Relaxed structures from a DFT study of a Si dangling bond (backed by two Si and one Ge) near the interface of HfO2/SiO2 on Si0.5Ge0.5(001) strained to Si

They can include metastable forms and reference structures, such as a clean host or a free molecule. Learned potentials proposed many of the starting structures, and made any amorphous part.

A periodic cell (Ge40H3Hf33O130Si82, charge -1), relaxed in r2SCAN:
288
Lattice="10.8885 0 0 0 10.8885 0 1.0953 -0.3708 38.3968" pbc="T T T"
O 2.846 2.734 -0.002
Si 9.165 3.681 0.104
O 8.303 8.122 0.052
Si 4.033 3.844 0.181
Si 9.448 9.273 0.161
Si 4.033 9.43 0.249
Si 1.579 1.742 0.289
Si 1.964 7.051 0.263
Si 7.555 1.887 0.419
Si 7.226 6.943 0.37
Si 2.824 0.09 1.508
Si 5.661 2.737 1.536
Si 0.189 8.097 1.451
Ge 5.603 8.21 1.541
Si 8.463 0.064 1.558
Ge 10.869 2.85 1.579
Si 8.352 5.317 1.597
Si 3.014 5.475 1.589
Si 4.252 1.384 2.907
Ge 1.508 4.165 2.944
Si 9.727 6.75 2.907
Ge 1.529 9.51 2.893
Ge 7.013 9.607 2.935
Ge 6.934 4.106 3.033
Ge 4.305 6.834 3.037
Ge 9.764 1.34 3.07
Si 5.575 0.021 4.34
Si 2.889 2.737 4.288
Si 8.369 8.151 4.275
Si 8.35 2.735 4.385
Si 0.154 5.478 4.39
Si 2.909 8.217 4.36
Ge 0.233 10.842 4.438
Ge 5.625 5.469 4.488
Ge 6.977 1.36 5.744
Ge 1.599 1.4 5.797
Ge 4.166 4.084 5.786
Si 9.706 4.089 5.777
Ge 1.552 6.833 5.75
Ge 7.05 6.869 5.817
Si 4.263 9.549 5.772
Ge 9.659 9.491 5.774
Si 2.94 0.017 7.188
Si 8.341 0.018 7.16
Ge 5.603 2.732 7.169
Si 11.042 2.726 7.177
Si 8.382 5.444 7.188
Si 2.884 5.494 7.189
Si 5.605 8.192 7.186
Ge 11.058 8.157 7.203
Ge 4.259 1.38 8.626
Si 9.683 1.359 8.56
Ge 1.538 4.107 8.566
Ge 6.983 4.108 8.592
Si 4.259 6.812 8.576
Ge 9.685 6.801 8.641
Ge 7.01 9.541 8.579
Ge 1.554 9.555 8.595
Ge 5.667 0.024 10.032
Si 10.992 -0.017 9.959
Si 8.329 2.696 9.964
Si 2.935 2.808 9.988
Si 5.584 5.452 9.987
Si 2.934 8.172 9.97
Si 8.347 8.199 10.028
Ge 11.068 5.435 10.054
Ge 1.537 1.37 11.233
Si 4.288 4.118 11.444
Ge 9.612 4.066 11.406
Ge 6.961 6.807 11.386
Ge 1.58 6.853 11.422
Ge 4.288 9.516 11.406
Si 9.676 9.543 11.442
Ge 7.026 1.39 11.497
Si 2.913 0.086 12.644
Ge 11.037 2.64 12.704
Si 2.965 5.512 12.82
Si 8.29 5.465 12.816
Si 11.047 8.189 12.802
Si 8.329 -0.048 12.914
Si 5.612 2.748 12.875
Ge 5.657 8.171 12.908
Ge 1.543 4.074 14.018
Ge 1.606 9.609 14.044
Si 4.234 1.314 14.154
Si 9.683 6.82 14.163
Ge 9.736 1.288 14.26
Ge 6.955 4.121 14.316
Ge 4.198 6.877 14.381
Ge 7.023 9.523 14.475
Si 10.888 5.221 15.349
Si 2.632 2.511 15.374
Si 0.537 0.194 15.522
Si 8.693 2.98 15.498
Si 3.259 8.792 15.533
Si 5.045 10.441 15.515
Si 5.836 5.772 15.657
Si 8.251 7.832 15.768
O 1.56 1.402 15.932
O 9.806 4.11 15.962
O 7.047 6.78 16.09
H 0.746 5.87 16.449
O 3.095 3.297 16.727
O 8.163 2.218 16.845
H 5.28 0.034 16.909
O 11.204 10.281 16.942
O 2.496 8.69 17.017
O 5.128 5.417 17.082
O 8.945 8.06 17.255
Si 1.294 9.374 17.886
Si 2.614 3.364 18.27
O 6.496 3.566 18.273
O 10.052 5.903 18.343
Si 7.877 2.726 18.352
O 1.092 3.97 18.388
Si 5.323 4.656 18.48
Si 9.808 7.495 18.518
O 11.243 8.24 18.558
O 9.256 3.459 18.836
O 2.694 1.883 18.894
O 3.836 4.197 18.972
Si 10.533 4.483 18.979
O 1.974 10.25 19.067
O 7.476 1.501 19.304
O 5.939 5.591 19.652
Si 2.089 0.764 19.872
O 9.024 7.752 19.951
O 0.593 1.296 20.243
O 6.691 10.08 20.327
Si 7.558 0.555 20.596
O 10.766 4.722 20.552
O 9.154 0.267 20.783
O 2.961 0.6 21.22
Si 6.414 5.197 21.152
Si 10.413 1.045 21.403
O 7.862 4.539 21.405
Si 9.228 8.001 21.547
Hf 6.029 8.809 21.66
O 5.318 4.16 21.79
O 6.418 6.67 21.855
O 10.406 8.955 21.908
O 7.102 1.223 21.987
O 3.289 5.766 22.004
O 10.055 2.428 22.248
Hf 9.752 4.476 22.162
O 4.175 8.241 22.209
O 9.35 6.589 22.4
O 7.895 8.584 22.387
O 2.882 3.153 22.516
Si 3.921 4.375 22.54
O 1.58 7.699 22.492
O 11.059 0.285 22.683
Si 3.046 7.194 22.709
O 5.42 10.289 22.919
Hf 3.179 1.044 23.135
O 11.323 4.823 23.483
Hf 0.719 9.238 23.461
O 2.61 9.962 23.625
Hf 7.62 6.652 23.672
Hf 6.608 0.862 23.879
O 4.934 1.971 23.926
O 1.615 1.819 24.072
O 3.87 4.615 24.195
O 6.505 5.025 24.154
Hf 10.462 1.545 24.308
O 8.437 1.991 24.346
O 8.893 4.878 24.285
O 3.382 7.222 24.383
O 5.915 7.634 24.373
Hf 1.875 3.835 24.516
Hf 4.467 9.208 24.47
O 11.494 7.834 24.998
Hf 10.462 6.038 25.079
O 8.767 7.464 25.127
O 10.663 10.605 25.075
O 6.251 10.16 25.233
Hf 5.075 5.938 25.323
O 3.746 0.344 25.39
Hf 7.533 3.619 25.352
O 11.03 3.084 25.599
O 1.414 5.488 25.806
O 6.613 1.683 25.886
Hf 4.575 2.207 26.067
O 2.749 3.015 26.236
O 5.619 4.022 26.26
Hf 2.189 7.325 26.352
O 3.748 8.782 26.37
O 6.735 6.279 26.658
O 3.793 6.034 26.843
O 8.63 9.779 26.865
O 9.823 6.003 26.95
Hf 6.844 -0.236 27.104
Hf 8.332 7.595 27.127
Hf 10.55 10.426 27.135
O 1.485 0.781 27.179
O 8.03 3.767 27.24
O 1.312 9.125 27.207
Hf 3.048 10.48 27.248
O 9.953 1.46 27.369
Hf 0.97 2.72 27.505
O 4.726 0.887 27.685
O 6.522 8.822 27.892
Hf 6.545 4.922 28.232
O 1.984 6.915 28.409
O 10.003 7.954 28.36
O 7.299 1.144 28.529
O 10.422 3.923 28.539
Hf 8.91 2.502 28.723
O 2.276 3.797 28.653
O 4.943 3.67 28.778
Hf 3.413 5.477 28.834
O 8.054 6.185 28.885
Hf 9.985 5.859 29.103
O 5.26 6.392 29.182
O 2.799 9.737 29.207
O 10.651 10.342 29.211
Hf 0.864 8.518 29.323
Hf 5.635 1.892 29.555
O 0.955 1.874 29.672
O 7.338 3.483 29.742
Hf 5.796 8.334 29.729
O 5.45 10.499 29.997
O 3.76 1.519 30.22
O 11.105 6.939 30.446
Hf 2.383 2.977 30.542
O 9.316 1.888 30.607
O 2.939 5.115 30.713
O 7.413 8.209 30.7
Hf 10.93 0.496 30.93
Hf 3.646 10.377 30.86
O 9.572 4.675 31.077
O 4.429 8.478 31.212
O 0.935 9.366 31.226
O 5.874 2.527 31.571
Hf 7.966 3.257 31.749
O 1.976 0.866 31.924
O 1.081 3.694 31.986
Si 10.601 4.504 32.309
Si 7.739 8.402 32.273
O 3.525 3.385 32.404
O 7.094 4.937 32.407
O 9.197 7.832 32.528
Hf 11.19 7.874 32.497
O 9.905 0.098 32.609
O 2.42 7.22 32.588
O 7.494 9.948 32.643
Hf 2.539 5.19 32.804
O 7.82 1.695 32.932
Si 4.858 2.61 32.854
O 11.266 5.82 32.956
O 3.235 9.844 33.017
O 6.518 7.594 33.078
O 4.29 1.115 33.19
Si 8.431 0.247 33.262
Si 2.773 0.483 33.32
O 4.743 5.949 33.268
Hf 4.078 7.957 33.3
O 9.778 3.589 33.397
Si 6.394 5.942 33.429
O 5.46 3.323 34.186
O 11.205 8.735 34.271
O 1.944 0.778 34.629
O 2.466 5.21 34.753
O 7.195 5.854 34.839
O 8.274 0.072 34.878
Si 9.995 3.438 35.097
O 3.435 7.622 35.143
O 11.526 2.869 35.374
O 8.745 2.531 35.523
O 3.494 2.549 35.637
O 9.659 4.943 35.559
O 9.268 7.484 35.567
Si 5.122 2.794 35.72
Si 10.765 8.149 35.711
O 6.189 1.551 35.832
Si 1.969 1.947 35.775
Si 8.504 6.069 35.802
Si 2.458 6.459 35.782
Si 7.81 1.249 35.896
O 11.838 6.986 36.041
O 5.46 3.791 36.963
O 10.833 9.218 36.955
O 1.919 1.205 37.207
O 2.884 5.893 37.237
O 7.889 5.983 37.295
O 8.157 0.811 37.39
H 5.729 9.609 37.399
O 4.005 7.943 38.219

A periodic cell (Ge40H3Hf33O130Si82, charge +1), relaxed in r2SCAN:
288
Lattice="10.8885 0 0 0 10.8885 0 1.0953 -0.3708 38.3968" pbc="T T T"
O 2.792 2.774 0.049
O 8.278 8.18 0.05
Si 9.451 9.3 0.119
Si 3.994 3.875 0.158
Si 1.956 7.074 0.226
Si 4.004 9.475 0.217
Si 1.563 1.738 0.286
Si 7.159 7.041 0.322
Si 7.407 1.764 0.441
Si 8.99 3.596 0.538
Si 0.191 8.127 1.429
Si 2.808 0.104 1.518
Si 5.584 2.729 1.523
Ge 5.57 8.275 1.536
Si 8.475 0.049 1.585
Si 3.011 5.512 1.568
Si 8.305 5.509 1.631
Ge 10.9 2.834 1.671
Si 4.239 1.369 2.928
Si 9.773 6.807 2.937
Ge 1.558 9.487 2.887
Ge 7.019 9.604 2.948
Ge 7.001 4.033 2.964
Ge 1.548 4.207 2.96
Ge 4.334 6.83 3.01
Ge 9.768 1.285 3.124
Si 2.902 2.744 4.299
Si 8.385 8.173 4.302
Si 5.59 0.023 4.352
Si 8.383 2.724 4.42
Si 0.171 5.49 4.405
Ge 5.684 5.475 4.45
Si 2.946 8.2 4.367
Ge 0.28 10.811 4.462
Ge 1.619 1.405 5.807
Ge 6.986 1.357 5.759
Ge 4.225 4.086 5.759
Si 9.73 4.099 5.79
Ge 1.579 6.837 5.758
Ge 7.08 6.86 5.817
Si 4.283 9.546 5.777
Ge 9.683 9.49 5.798
Si 2.96 0.016 7.194
Si 8.365 0.026 7.176
Ge 5.619 2.735 7.188
Si 11.065 2.727 7.188
Si 8.404 5.443 7.205
Si 2.931 5.502 7.183
Si 5.621 8.187 7.19
Ge 11.078 8.153 7.224
Ge 4.28 1.37 8.634
Si 9.708 1.363 8.571
Ge 1.585 4.102 8.555
Ge 7.005 4.108 8.602
Si 4.288 6.811 8.585
Ge 7.04 9.527 8.576
Ge 1.578 9.557 8.602
Ge 9.712 6.791 8.655
Ge 5.693 0.015 10.037
Si 11.016 -0.018 9.969
Si 8.353 2.694 9.976
Si 2.96 2.802 9.999
Si 5.61 5.45 10.001
Si 2.955 8.173 9.978
Si 8.373 8.192 10.04
Ge 11.107 5.428 10.057
Ge 1.56 1.367 11.238
Ge 9.641 4.063 11.406
Ge 6.986 6.804 11.395
Ge 1.606 6.85 11.426
Ge 4.315 9.51 11.409
Si 9.7 9.54 11.447
Ge 7.05 1.384 11.5
Si 4.312 4.114 11.452
Si 2.938 0.085 12.653
Ge 11.058 2.634 12.715
Si 2.986 5.508 12.826
Si 8.318 5.462 12.828
Si 11.069 8.183 12.807
Si 8.349 -0.056 12.919
Si 5.637 2.743 12.882
Ge 5.681 8.168 12.918
Ge 1.56 4.075 14.018
Ge 1.63 9.603 14.037
Si 4.256 1.314 14.16
Si 9.707 6.819 14.17
Ge 9.754 1.281 14.258
Ge 6.978 4.116 14.321
Ge 4.215 6.877 14.38
Ge 7.042 9.52 14.483
Si 2.646 2.511 15.379
Si 10.911 5.219 15.362
Si 0.554 0.183 15.522
Si 8.713 2.968 15.51
Si 3.273 8.79 15.541
Si 5.066 10.441 15.524
Si 5.847 5.768 15.664
Si 8.271 7.828 15.778
O 1.575 1.394 15.909
O 9.828 4.101 15.947
O 7.065 6.774 16.069
H 0.778 5.867 16.453
O 3.096 3.304 16.72
O 8.185 2.196 16.841
H 5.312 0.034 16.913
O 11.218 10.262 16.925
O 2.505 8.681 17.009
O 5.121 5.43 17.074
O 8.959 8.062 17.251
Si 1.303 9.364 17.89
O 6.508 3.577 18.203
Si 7.878 2.724 18.346
Si 2.616 3.363 18.273
O 10.057 5.895 18.315
O 1.094 3.969 18.376
Si 5.331 4.651 18.471
Si 9.815 7.484 18.523
O 11.253 8.227 18.548
O 9.259 3.458 18.817
O 2.695 1.875 18.872
O 3.846 4.189 18.96
Si 10.534 4.481 18.976
O 1.982 10.249 19.054
O 7.446 1.517 19.301
O 5.955 5.576 19.638
Si 2.093 0.764 19.867
O 9.025 7.738 19.942
O 0.595 1.295 20.225
O 6.688 10.078 20.308
O 10.762 4.73 20.543
Si 7.552 0.553 20.585
O 9.153 0.276 20.743
Si 6.411 5.192 21.15
O 2.966 0.599 21.207
Si 10.408 1.045 21.383
O 7.858 4.534 21.398
Si 9.222 7.998 21.541
Hf 6.021 8.812 21.647
O 5.311 4.156 21.778
O 6.409 6.668 21.843
O 10.4 8.957 21.886
O 7.107 1.213 21.98
O 3.283 5.762 21.993
O 10.049 2.427 22.227
Hf 9.745 4.475 22.158
O 4.17 8.238 22.207
O 9.344 6.588 22.395
O 7.887 8.582 22.373
O 2.873 3.151 22.504
Si 3.914 4.371 22.531
O 1.573 7.698 22.476
O 11.05 0.284 22.663
Si 3.038 7.19 22.697
O 5.414 10.288 22.906
Hf 3.17 1.044 23.127
Hf 0.712 9.236 23.443
O 11.315 4.825 23.473
O 2.601 9.962 23.612
Hf 7.608 6.65 23.663
Hf 6.6 0.859 23.869
O 4.926 1.97 23.914
O 1.605 1.82 24.061
O 3.862 4.609 24.187
O 6.494 5.022 24.152
Hf 10.452 1.546 24.287
O 8.427 1.993 24.336
O 8.883 4.874 24.273
O 3.37 7.216 24.373
O 5.904 7.629 24.366
Hf 1.865 3.835 24.504
Hf 4.457 9.202 24.453
O 11.482 7.833 24.982
Hf 10.451 6.037 25.066
O 8.754 7.46 25.119
O 10.653 10.607 25.06
O 6.236 10.157 25.222
Hf 7.524 3.617 25.343
Hf 5.062 5.936 25.315
O 3.731 0.348 25.379
O 11.016 3.084 25.587
O 1.4 5.487 25.797
O 6.601 1.681 25.878
Hf 4.562 2.212 26.05
O 2.733 3.016 26.229
O 5.608 4.023 26.262
Hf 2.175 7.326 26.335
O 3.734 8.782 26.355
O 6.718 6.283 26.658
O 3.779 6.034 26.837
O 9.808 5.998 26.941
O 8.621 9.774 26.851
Hf 6.838 -0.239 27.085
Hf 8.316 7.593 27.114
Hf 10.54 10.427 27.112
O 1.47 0.784 27.18
O 8.012 3.765 27.237
O 1.297 9.126 27.192
Hf 3.037 10.484 27.226
O 9.938 1.46 27.358
Hf 0.953 2.723 27.484
O 4.703 0.9 27.679
O 6.512 8.825 27.889
Hf 6.524 4.923 28.223
O 9.991 7.947 28.349
O 1.955 6.906 28.395
O 7.277 1.137 28.522
O 10.401 3.918 28.542
O 2.254 3.796 28.649
Hf 8.888 2.497 28.701
O 4.918 3.677 28.787
Hf 3.394 5.477 28.817
O 8.042 6.172 28.886
Hf 9.974 5.861 29.077
O 5.236 6.399 29.18
O 2.791 9.721 29.186
O 10.636 10.337 29.198
Hf 0.853 8.517 29.299
Hf 5.606 1.88 29.532
O 0.933 1.877 29.68
O 7.31 3.473 29.733
Hf 5.775 8.34 29.716
O 5.412 10.495 29.989
O 3.736 1.515 30.227
O 11.08 6.946 30.447
Hf 2.365 2.979 30.531
O 9.283 1.876 30.599
O 2.906 5.126 30.706
O 7.392 8.216 30.695
Hf 3.604 10.37 30.845
Hf 10.909 0.496 30.904
O 9.555 4.648 31.116
O 4.418 8.487 31.228
O 0.952 9.37 31.208
O 5.871 2.485 31.575
Hf 7.941 3.25 31.711
O 1.956 0.868 31.928
O 1.081 3.693 32.008
Si 10.601 4.502 32.329
Si 7.726 8.422 32.261
O 3.533 3.399 32.389
O 7.075 4.928 32.395
O 9.189 7.866 32.531
Hf 11.181 7.876 32.455
O 9.902 0.094 32.605
O 2.414 7.225 32.59
O 7.474 9.972 32.632
Si 4.847 2.603 32.842
Hf 2.54 5.198 32.779
O 7.847 1.731 32.976
O 11.258 5.83 32.962
O 3.213 9.851 33.042
O 6.523 7.602 33.087
Si 8.43 0.258 33.243
O 4.259 1.133 33.237
Si 2.746 0.491 33.32
O 4.742 5.958 33.274
Hf 4.072 7.971 33.282
Si 6.393 5.949 33.408
O 9.818 3.605 33.469
O 5.447 3.315 34.187
O 11.222 8.725 34.257
O 1.901 0.82 34.625
O 2.454 5.193 34.751
O 7.222 5.831 34.816
O 8.279 0.065 34.87
Si 10 3.445 35.12
O 3.437 7.62 35.15
O 11.508 2.896 35.547
O 8.799 2.507 35.629
O 9.285 7.467 35.576
O 3.496 2.528 35.694
Si 5.122 2.789 35.705
O 9.65 4.908 35.704
Si 10.783 8.141 35.681
Si 1.964 1.948 35.792
Si 8.499 6.067 35.796
Si 2.461 6.453 35.756
Si 7.821 1.233 35.881
O 6.208 1.565 35.864
O 11.847 6.986 36.07
O 10.84 9.23 36.931
O 5.444 3.791 36.963
O 1.898 1.19 37.233
O 2.889 5.887 37.23
O 7.834 6.033 37.285
O 8.154 0.737 37.383
H 5.714 9.654 37.379
O 3.996 7.97 38.205

A periodic cell (Ge40H3Hf33O130Si82, net moment 1 μB), relaxed in r2SCAN:
288
Lattice="10.8885 0 0 0 10.8885 0 1.0953 -0.3708 38.3968" pbc="T T T"
O 2.85 2.737 0.011
O 8.302 8.127 0.055
Si 9.458 9.266 0.144
Si 4.033 3.855 0.169
Si 1.971 7.05 0.247
Si 4.035 9.434 0.236
Si 1.608 1.719 0.281
Si 7.464 1.782 0.436
Si 9.082 3.587 0.404
Si 7.194 6.979 0.355
Si 0.202 8.103 1.44
Si 2.835 0.082 1.512
Si 5.636 2.739 1.546
Ge 5.594 8.229 1.55
Si 8.474 0.032 1.575
Ge 0.062 2.812 1.635
Si 8.316 5.403 1.644
Si 3.026 5.486 1.582
Si 4.25 1.376 2.921
Si 9.756 6.78 2.928
Ge 1.537 9.507 2.893
Ge 6.938 4.083 3.045
Ge 1.541 4.193 2.969
Ge 4.312 6.837 3.038
Ge 7.013 9.6 2.955
Ge 9.75 1.327 3.092
Si 2.903 2.741 4.304
Si 8.38 8.16 4.295
Si 5.582 0.024 4.354
Si 8.359 2.736 4.411
Si 0.164 5.487 4.406
Si 2.917 8.219 4.365
Ge 0.252 10.842 4.445
Ge 5.639 5.479 4.49
Ge 1.608 1.407 5.807
Ge 6.979 1.361 5.761
Ge 4.186 4.088 5.793
Si 9.717 4.096 5.791
Ge 1.563 6.842 5.763
Ge 7.063 6.871 5.827
Si 4.268 9.55 5.781
Ge 9.67 9.502 5.785
Si 2.948 0.02 7.196
Si 8.351 0.023 7.171
Ge 5.612 2.738 7.184
Si 11.053 2.731 7.188
Si 8.392 5.448 7.2
Si 2.899 5.5 7.194
Si 5.613 8.195 7.193
Ge 11.068 8.165 7.214
Ge 4.265 1.383 8.634
Si 9.693 1.364 8.569
Ge 1.552 4.112 8.572
Ge 6.993 4.114 8.604
Si 4.27 6.816 8.584
Ge 9.694 6.807 8.65
Ge 7.019 9.543 8.585
Ge 1.563 9.562 8.605
Ge 5.675 0.027 10.037
Si 11.001 -0.012 9.968
Si 8.34 2.701 9.972
Si 2.943 2.812 9.995
Si 5.594 5.457 9.996
Si 2.943 8.177 9.976
Si 8.355 8.202 10.035
Ge 11.08 5.44 10.058
Ge 1.544 1.376 11.24
Ge 9.622 4.071 11.41
Ge 6.97 6.812 11.393
Ge 1.59 6.858 11.427
Ge 4.297 9.521 11.411
Si 9.683 9.547 11.447
Ge 7.034 1.395 11.501
Si 4.296 4.122 11.45
Si 2.922 0.091 12.648
Ge 11.044 2.645 12.71
Si 2.972 5.516 12.824
Si 8.3 5.47 12.82
Si 11.055 8.193 12.805
Si 8.335 -0.045 12.917
Si 5.621 2.751 12.879
Ge 5.665 8.176 12.913
Ge 1.549 4.08 14.021
Ge 1.614 9.614 14.042
Si 4.241 1.318 14.158
Si 9.692 6.825 14.167
Ge 9.742 1.292 14.261
Ge 6.963 4.126 14.317
Ge 4.204 6.882 14.382
Ge 7.029 9.527 14.479
Si 2.637 2.514 15.376
Si 10.896 5.226 15.355
Si 0.542 0.195 15.521
Si 8.699 2.982 15.5
Si 3.263 8.795 15.535
Si 5.051 10.444 15.52
Si 5.84 5.774 15.659
Si 8.258 7.836 15.771
O 1.564 1.404 15.924
O 9.813 4.112 15.957
O 7.052 6.783 16.082
H 0.757 5.876 16.451
O 3.095 3.303 16.724
O 8.165 2.217 16.84
H 5.29 0.038 16.911
O 11.206 10.277 16.934
O 2.496 8.688 17.011
O 5.128 5.421 17.078
O 8.948 8.065 17.253
Si 1.294 9.373 17.884
Si 7.874 2.726 18.348
Si 2.611 3.368 18.27
O 6.492 3.564 18.256
O 10.052 5.903 18.331
O 1.088 3.971 18.38
Si 5.322 4.655 18.477
Si 9.809 7.494 18.518
O 11.244 8.24 18.554
O 9.252 3.462 18.828
O 2.693 1.885 18.886
O 3.834 4.201 18.967
Si 10.53 4.484 18.974
O 1.976 10.252 19.058
O 7.47 1.501 19.297
O 5.942 5.588 19.646
Si 2.088 0.766 19.866
O 9.022 7.747 19.948
O 0.59 1.296 20.233
O 6.689 10.077 20.318
O 10.762 4.725 20.547
Si 7.554 0.552 20.589
O 9.151 0.266 20.772
Si 6.409 5.193 21.15
O 2.959 0.6 21.212
Si 10.411 1.044 21.393
O 7.857 4.537 21.404
Si 9.223 7.998 21.545
Hf 6.024 8.807 21.65
O 5.313 4.156 21.784
O 6.41 6.667 21.852
O 10.399 8.955 21.903
O 7.099 1.22 21.98
O 3.284 5.763 22
O 10.051 2.426 22.239
Hf 9.747 4.474 22.157
O 4.172 8.239 22.216
O 9.346 6.587 22.399
O 7.888 8.58 22.381
O 2.874 3.152 22.51
Si 3.916 4.371 22.535
O 1.575 7.698 22.485
O 11.06 0.284 22.673
Si 3.04 7.19 22.705
O 5.418 10.285 22.911
Hf 3.171 1.042 23.127
O 11.317 4.823 23.478
Hf 0.715 9.237 23.453
O 2.605 9.961 23.62
Hf 7.612 6.647 23.667
Hf 6.602 0.859 23.87
O 4.926 1.967 23.919
O 1.61 1.819 24.069
O 3.865 4.609 24.191
O 6.497 5.02 24.155
Hf 10.456 1.545 24.295
O 8.431 1.989 24.341
O 8.886 4.874 24.281
O 3.373 7.215 24.38
O 5.908 7.627 24.374
Hf 1.868 3.834 24.509
Hf 4.462 9.202 24.46
O 11.486 7.832 24.992
Hf 10.455 6.036 25.071
O 8.758 7.459 25.123
O 10.657 10.606 25.067
O 6.243 10.156 25.226
Hf 7.527 3.615 25.347
Hf 5.067 5.934 25.32
O 3.738 0.343 25.388
O 11.021 3.082 25.593
O 1.405 5.486 25.802
O 6.604 1.68 25.881
Hf 4.566 2.207 26.056
O 2.739 3.015 26.233
O 5.612 4.019 26.264
Hf 2.18 7.324 26.343
O 3.74 8.78 26.363
O 6.724 6.28 26.661
O 3.784 6.031 26.841
O 9.814 5.999 26.946
O 8.626 9.773 26.858
Hf 6.842 -0.24 27.091
Hf 8.323 7.591 27.12
Hf 10.545 10.425 27.122
O 1.478 0.781 27.183
O 8.019 3.763 27.24
O 1.303 9.124 27.201
Hf 3.043 10.48 27.237
O 9.946 1.457 27.364
Hf 0.961 2.72 27.492
O 4.713 0.894 27.684
O 6.516 8.823 27.892
Hf 6.533 4.92 28.228
O 1.966 6.907 28.402
O 9.996 7.947 28.356
O 7.287 1.137 28.524
O 10.41 3.918 28.543
Hf 8.898 2.497 28.711
O 2.263 3.794 28.652
O 4.928 3.674 28.788
Hf 3.401 5.475 28.825
O 8.047 6.174 28.887
Hf 9.979 5.859 29.088
O 5.245 6.395 29.182
O 2.796 9.724 29.198
O 10.643 10.336 29.205
Hf 0.857 8.515 29.311
Hf 5.618 1.882 29.54
O 0.942 1.874 29.68
O 7.322 3.475 29.737
Hf 5.782 8.335 29.723
O 5.428 10.495 29.994
O 3.746 1.515 30.225
O 11.091 6.94 30.449
Hf 2.373 2.977 30.536
O 9.296 1.879 30.603
O 2.917 5.12 30.709
O 7.398 8.206 30.701
Hf 10.919 0.493 30.915
Hf 3.622 10.371 30.854
O 9.563 4.656 31.103
O 4.426 8.483 31.227
O 0.946 9.366 31.218
O 5.875 2.499 31.574
Hf 7.95 3.25 31.725
O 1.966 0.864 31.926
O 1.083 3.69 32.003
Si 10.604 4.501 32.323
Si 7.732 8.411 32.268
O 3.533 3.393 32.393
O 7.086 4.931 32.4
O 9.195 7.853 32.529
Hf 11.187 7.874 32.476
O 9.905 0.094 32.608
O 2.419 7.221 32.591
O 7.483 9.962 32.632
Si 4.854 2.605 32.847
Hf 2.543 5.193 32.791
O 7.841 1.717 32.963
O 11.262 5.824 32.963
O 3.223 9.848 33.037
O 6.527 7.597 33.092
O 4.274 1.125 33.218
Si 8.431 0.251 33.251
Si 2.759 0.488 33.321
O 4.746 5.954 33.273
Hf 4.076 7.963 33.295
O 9.805 3.597 33.444
Si 6.397 5.942 33.421
O 5.455 3.322 34.184
O 11.214 8.722 34.268
O 1.918 0.811 34.623
O 2.462 5.195 34.752
O 7.217 5.828 34.828
O 8.275 0.061 34.872
Si 10 3.433 35.107
O 3.437 7.615 35.15
O 11.515 2.884 35.499
O 8.792 2.5 35.6
O 9.28 7.458 35.572
O 3.499 2.542 35.667
Si 5.126 2.796 35.711
O 9.655 4.903 35.67
Si 10.776 8.134 35.699
O 6.201 1.559 35.838
Si 1.974 1.947 35.79
Si 8.501 6.056 35.809
Si 2.463 6.448 35.772
Si 7.813 1.231 35.887
O 11.844 6.974 36.058
O 10.835 9.212 36.945
O 5.466 3.792 36.961
O 1.923 1.191 37.222
O 2.889 5.879 37.235
O 7.856 6 37.298
O 8.133 0.754 37.387
H 5.737 9.613 37.391
O 4.01 7.944 38.211
